Relaxed structures: I4mm Pb2ZrTiO6(100) [perovskite (110)] on Imma NiFe2O4(100) [spinel (110)]

1 cell of Pb2ZrTiO6(100) on 1 of NiFe2O4(100), with [010] along [010]; the film is strained by +3.2% and −0.6% in the plane and −0.7% along its normal. The learned potential PET-MAD placed the film on the substrate, for up to three pairs of terminations. DFT then relaxed up to 6 Å on each side of the interface, with the rest of the substrate held and the rest of the film rigid, and the same atoms of each slab alone.

The interface (32 Fe, 16 Ni, 106 O, 14 Pb, 7 Ti and 7 Zr atoms), relaxed in r2SCAN+rVV10:
182
Lattice="5.8651 0 0 0 8.24 0 0 0 57.6" pbc="T T F"
O 1.465 0.147 7.273
O 1.466 3.674 7.371
Fe 1.467 1.888 7.519
Ni 0.124 4.22 8.786
Ni 2.807 4.217 8.787
Fe 1.465 7.283 8.761
O 0.019 2.108 8.868
O 2.912 2.106 8.866
O 2.942 6.171 8.865
O 5.851 6.173 8.865
Fe 4.398 1.181 9.214
O 4.397 4.178 10.093
Fe 4.396 6.181 10.099
O 1.466 0.167 10.334
O 1.465 3.995 10.265
Fe 1.463 2.086 10.373
O 4.398 8.116 10.394
Fe 4.398 3.228 11.719
O 0.056 2.063 11.763
O 2.875 2.063 11.762
Fe 1.466 5.121 11.755
O 3.042 6.158 11.754
O 5.754 6.158 11.755
Ni 0.018 8.196 11.775
Ni 2.915 8.197 11.775
O 1.466 0.069 13.162
Fe 1.466 2.06 13.22
Fe 4.399 6.18 13.22
O 4.399 8.171 13.162
O 1.466 4.051 13.277
O 4.399 4.189 13.277
Fe 4.399 1.01 14.686
O 0.079 2.079 14.686
O 2.854 2.079 14.686
Ni 0 4.12 14.686
Ni 2.933 4.12 14.686
O 3.011 6.16 14.686
O 5.787 6.16 14.686
Fe 1.466 7.23 14.686
O 1.466 4.051 16.094
O 4.399 4.189 16.094
O 1.466 0.069 16.209
Fe 1.466 2.06 16.152
Fe 4.399 6.18 16.152
O 4.399 8.171 16.209
Ni 0 0 17.618
Ni 2.933 0 17.618
O 0.079 2.041 17.618
O 2.854 2.041 17.618
Fe 4.399 3.11 17.618
Fe 1.466 5.13 17.618
O 3.011 6.2 17.618
O 5.787 6.2 17.618
O 1.466 0.069 19.026
O 4.399 8.171 19.026
Fe 1.466 2.06 19.084
O 1.466 4.051 19.142
O 4.399 4.189 19.142
Fe 4.399 6.18 19.084
Fe 4.399 1.01 20.55
O 0.079 2.079 20.55
O 2.854 2.079 20.55
Ni 0 4.12 20.55
Ni 2.933 4.12 20.55
O 3.011 6.16 20.55
O 5.787 6.16 20.55
Fe 1.466 7.23 20.55
Fe 1.466 2.06 22.016
O 1.466 4.051 21.958
O 4.399 4.189 21.958
Fe 4.399 6.18 22.016
O 1.466 0.069 22.074
O 4.399 8.171 22.074
Ni 0 0 23.482
Ni 2.933 0 23.482
O 0.079 2.041 23.482
O 2.854 2.041 23.482
Fe 4.399 3.11 23.482
Fe 1.466 5.13 23.482
O 3.011 6.2 23.482
O 5.787 6.2 23.482
O 1.466 0.069 24.89
Fe 1.466 2.06 24.948
Fe 4.399 6.18 24.948
O 4.399 8.171 24.89
O 1.466 4.051 25.006
O 4.399 4.189 25.006
Fe 4.403 1.016 26.424
O 0.087 2.069 26.424
O 2.848 2.068 26.407
Ni 0.003 4.101 26.407
Ni 2.928 4.109 26.407
O 3.013 6.17 26.405
O 5.814 6.161 26.406
Fe 1.478 7.255 26.421
O 1.458 4.032 27.823
O 4.397 4.215 27.804
Fe 4.434 6.205 27.807
O 1.467 0.051 27.974
Fe 1.479 2.049 27.992
O 4.436 8.16 27.955
O 2.892 1.998 29.27
Fe 4.345 3.073 29.277
O 2.962 6.188 29.26
Ni 2.937 0.012 29.352
O 0.043 2.031 29.376
Fe 1.462 5.059 29.353
O 5.793 6.161 29.391
Ni 0.068 8.226 29.406
Fe 4.258 6.038 30.625
O 4.48 8.043 30.78
O 4.443 4.144 30.865
O 1.619 0 30.972
O 1.681 4.255 31.023
Pb 0.602 2.309 31.646
O 3.251 6.138 32.313
Zr 3.274 0.214 32.374
O 3.076 2.194 32.372
Pb 0.767 6.447 32.417
Ti 3.224 4.081 32.461
O 1.805 4.2 33.71
O 4.571 4.04 33.753
O 1.741 8.057 33.801
O 4.726 8.2 33.803
Ti 0.36 0.155 35.145
Zr 0.33 4.2 35.101
O 0.147 6.186 35.149
Pb 3.571 6.468 35.12
O 0.33 1.967 35.189
Pb 3.306 2.382 35.333
O 4.727 8.134 36.527
O 1.806 3.959 36.598
O 4.647 3.955 36.599
O 1.658 8.127 36.573
Zr 3.225 0.128 37.973
O 3.227 2.061 37.975
Pb 0.291 2.432 37.972
Ti 3.226 4.243 37.973
O 3.228 6.04 37.977
Pb 0.29 6.573 37.972
O 4.648 3.955 39.349
O 1.806 3.957 39.35
O 1.714 8.075 39.421
O 4.739 8.079 39.42
Ti 0.293 0.123 40.795
O 0.295 1.921 40.8
Pb 3.222 2.453 40.795
Zr 0.292 4.248 40.795
O 0.294 6.181 40.797
Pb 3.224 6.552 40.794
O 1.806 3.959 42.243
O 4.647 3.955 42.244
O 1.715 8.075 42.171
O 4.739 8.077 42.173
Zr 3.225 0.128 43.618
O 3.227 2.061 43.62
Pb 0.291 2.432 43.617
Ti 3.226 4.243 43.618
O 3.228 6.04 43.622
Pb 0.29 6.573 43.617
O 1.806 3.957 44.995
O 4.648 3.955 44.994
O 1.714 8.075 45.066
O 4.739 8.079 45.065
Pb 3.119 2.343 46.301
Pb 3.466 6.475 46.375
Ti 0.408 0.118 46.525
O 0.497 1.949 46.452
Zr 0.259 4.196 46.512
O 0.091 6.173 46.559
O 4.584 0.085 47.572
O 2.043 4.147 47.619
O 1.533 8.085 48.014
O 4.972 3.894 48.203
Ti 3.093 4.258 49.098
O 3.537 6.126 49.126
Zr 3.499 0.138 49.179
O 3.033 2.105 49.224
Pb 0.176 6.409 49.356
Pb 0.608 2.368 49.525
O 5.046 0.001 50.33
O 1.823 4.214 50.32

The strained slab of I4mm Pb2ZrTiO6(100) [perovskite (110)] alone (42 O, 14 Pb, 7 Ti and 7 Zr atoms), relaxed in r2SCAN+rVV10:
70
Lattice="5.8651 0 0 0 8.24 0 0 0 33.6" pbc="T T F"
O 4.505 4.195 7.264
O 1.394 0.023 7.397
Pb 5.807 2.379 8.061
Pb 0.381 6.398 8.312
Zr 2.965 0.112 8.505
O 3.463 2.076 8.491
Ti 3.322 4.257 8.553
O 2.915 6.137 8.578
O 1.442 3.874 9.392
O 4.992 8.059 9.578
O 4.41 4.169 10.007
O 1.95 0.106 10.167
O 0.511 6.167 11.025
Ti 0.207 0.103 11.113
Zr 0.337 4.179 11.121
O 0.077 1.944 11.152
Pb 3.365 2.303 11.307
Pb 3.021 6.433 11.267
O 4.661 8.064 12.459
O 1.811 3.949 12.625
O 4.652 3.945 12.626
O 1.598 8.071 12.691
Zr 3.23 0.118 14
O 3.231 2.051 14.002
Pb 0.296 2.421 13.999
Ti 3.23 4.233 14
O 3.232 6.03 14.005
Pb 0.294 6.563 14
O 1.811 3.947 15.378
O 4.652 3.945 15.376
O 1.719 8.065 15.448
O 4.743 8.069 15.448
Ti 0.298 0.113 16.823
O 0.3 1.91 16.827
Pb 3.227 2.443 16.822
Zr 0.297 4.238 16.823
O 0.299 6.171 16.825
Pb 3.229 6.541 16.822
O 1.72 8.065 18.199
O 4.743 8.066 18.2
O 1.811 3.949 18.27
O 4.652 3.945 18.271
Zr 3.23 0.118 19.645
O 3.231 2.051 19.647
Pb 0.296 2.421 19.644
Ti 3.23 4.233 19.645
O 3.232 6.03 19.649
Pb 0.294 6.563 19.645
O 1.811 3.947 21.023
O 4.652 3.945 21.021
O 1.719 8.065 21.093
O 4.743 8.069 21.093
Pb 3.124 2.332 22.328
Pb 3.471 6.465 22.402
O 0.502 1.938 22.48
Zr 0.264 4.186 22.54
Ti 0.413 0.107 22.552
O 0.096 6.163 22.586
O 4.589 0.075 23.6
O 2.048 4.136 23.646
O 1.538 8.075 24.042
O 4.977 3.884 24.23
Ti 3.098 4.248 25.125
Zr 3.504 0.127 25.206
O 3.541 6.116 25.153
O 3.037 2.095 25.251
Pb 0.18 6.399 25.383
Pb 0.613 2.358 25.552
O 1.827 4.203 26.347
O 5.051 8.231 26.358
